Relaxed structures from a DFT study of a free-standing (001) film of 6 cation layers cut from polar orthorhombic (Pca21) Hf0.5Zr0.5O2; polar axis c, Hf and Zr in alternate planes, with 3 H2O taken up on each face and 1 × (H⁺ taken off on the positive face and H⁺ added on the negative face) per 26 Å² cell

They can include metastable forms, forms that only their symmetry keeps from distorting, and reference structures, such as a clean host or a free molecule. Many lattices were held, and may come from another functional. Learned potentials proposed many of the starting structures, and made any amorphous part.

A film (12 H, 6 Hf, 30 O and 6 Zr atoms), relaxed in r2SCAN+rVV10:
54
Lattice="5.0381 0 0 -0.0016 5.2489 0 0 0 35.3" pbc="T T F"
H 1.637 5.216 7.001
O 2.45 0.01 7.515
H 2.294 0.698 8.202
H 2.738 4.174 8.911
O 2.158 1.4 9.827
H 1.451 2.089 9.864
O 2.883 4.083 9.878
H 4.017 5.188 10.156
O 4.637 0.627 10.531
O 0.428 3.27 10.704
Zr 3.699 2.453 11.102
Hf 1.395 5.017 11.141
O 2.327 1.222 12.369
O 2.77 3.884 12.36
O 4.624 1.961 13.047
O 0.424 4.619 13.06
Zr 1.341 2.789 13.623
Hf 3.7 0.176 13.666
O 2.307 1.369 14.907
O 2.734 4.01 14.902
O 4.66 0.664 15.528
O 0.399 3.288 15.533
Zr 3.692 2.454 16.161
Hf 1.352 5.068 16.161
O 2.3 1.221 17.436
O 2.718 3.872 17.436
O 0.355 4.569 18.022
O 4.637 1.942 18.053
Hf 3.675 0.168 18.691
Zr 1.338 2.788 18.681
O 2.312 1.38 19.974
O 2.719 4.023 19.971
O 4.669 0.68 20.54
O 0.377 3.304 20.556
Zr 3.7 2.453 21.22
Hf 1.331 5.073 21.216
O 2.279 1.234 22.503
O 2.719 3.885 22.5
O 0.315 4.517 23.025
O 4.663 1.882 23.101
Hf 3.641 0.157 23.717
Zr 1.343 2.802 23.739
O 2.339 1.34 25.004
O 2.724 3.99 24.979
H 0.708 0.68 25.453
O 4.856 0.284 25.591
H 4.451 2.713 25.612
O 0.307 3.077 25.622
H 0.025 4.529 25.723
H 2.536 1.592 25.923
H 2.611 4.101 25.929
H 1.269 2.755 26.929
O 2.119 2.637 27.438
H 1.881 2.289 28.299

A film (12 H, 6 Hf, 30 O and 6 Zr atoms), relaxed in r2SCAN+rVV10:
54
Lattice="5.0381 0 0 -0.0016 5.2489 0 0 0 35.1" pbc="T T F"
H 1.631 5.141 7.018
O 2.445 5.186 7.526
H 2.296 0.628 8.211
H 2.745 4.106 8.923
O 2.167 1.335 9.838
H 1.46 2.023 9.876
O 2.893 4.017 9.889
H 4.027 5.123 10.167
O 4.647 0.561 10.542
O 0.437 3.205 10.716
Zr 3.708 2.387 11.113
Hf 1.405 4.951 11.152
O 2.337 1.156 12.38
O 2.78 3.819 12.372
O 4.635 1.894 13.057
O 0.435 4.553 13.072
Zr 1.351 2.722 13.635
Hf 3.711 0.11 13.677
O 2.319 1.302 14.919
O 2.747 3.943 14.913
O 4.673 0.598 15.541
O 0.411 3.221 15.543
Zr 3.704 2.387 16.172
Hf 1.366 5.001 16.173
O 2.314 1.154 17.448
O 2.731 3.804 17.447
O 0.369 4.5 18.029
O 4.651 1.878 18.07
Hf 3.692 0.099 18.7
Zr 1.354 2.722 18.695
O 2.329 1.309 19.987
O 2.736 3.959 19.978
O 4.694 0.604 20.545
O 0.403 3.246 20.574
Zr 3.727 2.383 21.222
Hf 1.36 5.009 21.234
O 2.315 1.167 22.519
O 2.761 3.82 22.509
O 4.714 1.819 23.053
O 0.369 4.46 23.09
Hf 3.684 0.107 23.723
Zr 1.386 2.727 23.753
O 2.433 1.319 25.01
O 2.794 3.941 25.006
H 4.408 3.212 25.465
O 4.837 0.407 25.616
O 0.271 2.856 25.599
H 0.674 5.247 25.58
H 5.037 1.426 25.715
H 2.672 1.556 25.909
H 2.592 4.143 25.942
H 1.041 3.494 26.947
O 1.77 3.885 27.497
H 1.354 4.523 28.082

A film (12 H, 6 Hf, 30 O and 6 Zr atoms), relaxed in r2SCAN+rVV10:
54
Lattice="5.0381 0 0 -0.0016 5.2489 0 0 0 35.3" pbc="T T F"
H 1.838 2.878 6.984
O 2.588 2.634 7.533
H 2.662 3.34 8.216
H 2.252 1.535 8.916
O 2.875 4.049 9.828
H 3.594 4.724 9.844
O 2.146 1.431 9.887
H 1.053 2.563 10.165
O 0.447 3.265 10.536
O 4.647 0.659 10.693
Zr 3.673 2.382 11.131
Hf 1.368 5.067 11.118
O 2.288 1.232 12.365
O 2.726 3.868 12.375
O 0.397 4.581 13.02
O 4.605 1.984 13.086
Hf 3.699 0.163 13.638
Zr 1.343 2.796 13.659
O 2.32 1.358 14.908
O 2.747 4.014 14.91
O 4.68 0.656 15.512
O 0.419 3.291 15.558
Zr 3.707 2.443 16.156
Hf 1.369 5.074 16.174
O 2.324 1.223 17.44
O 2.742 3.869 17.441
O 4.662 1.937 18.047
O 0.38 4.575 18.037
Hf 3.695 0.168 18.697
Zr 1.357 2.79 18.684
O 2.331 1.381 19.977
O 2.738 4.025 19.976
O 4.686 0.683 20.547
O 0.394 3.306 20.56
Zr 3.717 2.455 21.226
Hf 1.349 5.075 21.22
O 2.295 1.237 22.508
O 2.736 3.888 22.505
O 0.331 4.52 23.03
O 4.68 1.886 23.109
Hf 3.658 0.161 23.722
Zr 1.36 2.807 23.745
O 2.355 1.344 25.01
O 2.741 3.994 24.983
H 0.723 0.685 25.462
O 4.871 0.29 25.598
H 4.472 2.713 25.626
O 0.324 3.083 25.63
H 0.04 4.535 25.731
H 2.556 1.597 25.927
H 2.634 4.098 25.934
H 1.293 2.782 26.932
O 2.148 2.677 27.436
H 1.917 2.373 28.316
